Relaxed structures from a DFT study of Ni on Ti's site in TiSi2 (Fddd)

They can include metastable forms and reference structures, such as a clean host or a free molecule. Learned potentials proposed many of the starting structures, and made any amorphous part.

A periodic cell (NiSi64Ti31), relaxed in PBEsol:
96
Lattice="0 8.1787 -8.4994 0 -8.1787 -8.4994 -9.5211 8.1787 0" pbc="T T T"
Si -1.191 -0.707 -14.876
Ti -1.191 2.047 -14.876
Si -3.578 3.388 -14.876
Si -5.957 4.808 -14.874
Ti -8.338 6.14 -14.876
Si -8.325 8.884 -14.876
Si -2.39 1.338 -12.754
Si -4.759 2.757 -12.752
Ti -7.168 4.068 -12.761
Ti -2.386 4.091 -12.753
Si -4.768 5.427 -12.755
Si -7.135 6.845 -12.755
Ti -9.518 8.181 -12.753
Si -7.144 9.514 -12.753
Si -9.514 10.933 -12.753
Si -0.001 -2.773 -12.747
Si -2.381 -1.326 -12.747
Si -1.193 -4.81 -10.624
Ti -1.196 -2.043 -10.626
Si -3.571 -0.697 -10.632
Si -5.952 0.702 -10.626
Si -1.193 0.725 -10.628
Ti -8.344 2.051 -10.636
Ti -3.559 2.051 -10.616
Si -5.952 3.38 -10.626
Si -1.19 3.367 -10.628
Si -8.333 4.802 -10.626
Si -3.57 4.802 -10.626
Ti -5.952 6.136 -10.626
Ti -1.186 6.135 -10.626
Si -8.333 7.47 -10.626
Si -3.571 7.469 -10.626
Si -5.952 8.891 -10.626
Ti -8.344 10.22 -10.616
Si -8.332 12.969 -10.632
Si -2.39 -5.424 -8.498
Si -2.381 -2.76 -8.505
Si -4.758 -1.341 -8.503
Si -0.001 -1.312 -8.505
Ti -7.139 -0.001 -8.5
Ti -2.376 -0.015 -8.507
Si -9.514 1.338 -8.498
Si -4.764 1.344 -8.511
Si -0.029 1.325 -8.459
Si -7.144 2.757 -8.499
Si -2.354 2.767 -8.459
Ti -9.517 4.091 -8.499
Ti -4.735 4.068 -8.491
Ti -0.007 4.108 -8.507
Si -7.135 5.427 -8.497
Si -2.381 5.405 -8.505
Si -4.768 6.845 -8.497
Si -0.001 6.853 -8.505
Ti -7.168 8.203 -8.491
Ti -2.386 8.181 -8.5
Si -4.759 9.514 -8.5
Si -7.14 10.927 -8.511
Si -7.146 13.613 -8.503
Si -1.191 -3.379 -6.376
Ti -3.566 -2.047 -6.377
Si -1.191 -0.767 -6.376
Si -5.947 -0.715 -6.374
Si -3.605 0.678 -6.401
Ti -5.933 2.046 -6.376
Ni -1.19 2.046 -6.374
Si -8.325 3.388 -6.375
Si -3.605 3.415 -6.352
Si -5.947 4.808 -6.378
Si -1.191 4.861 -6.376
Ti -8.337 6.132 -6.375
Ti -3.566 6.14 -6.375
Si -5.957 7.464 -6.378
Si -8.299 8.856 -6.352
Si -3.578 8.884 -6.376
Ti -5.97 10.225 -6.376
Si -8.298 11.594 -6.401
Ti -4.736 0.025 -4.261
Si -2.355 1.325 -4.293
Si -0.027 2.768 -4.293
Ti -7.139 4.094 -4.252
Ti -4.765 8.178 -4.252
Si -0.001 -2.76 -4.247
Si -2.381 -1.312 -4.248
Ti -0.006 -0.015 -4.245
Si -4.764 2.748 -4.241
Ti -2.376 4.108 -4.245
Si -4.757 5.434 -4.249
Si -7.146 6.837 -4.249
Si -7.14 9.524 -4.242
Si -1.189 0.725 -2.125
Ti -3.559 2.042 -2.136
Si -5.952 3.39 -2.126
Si -3.571 4.79 -2.12
Ti -5.952 6.136 -2.126
Si -8.332 7.481 -2.12
Ti -4.765 4.094 -0.001
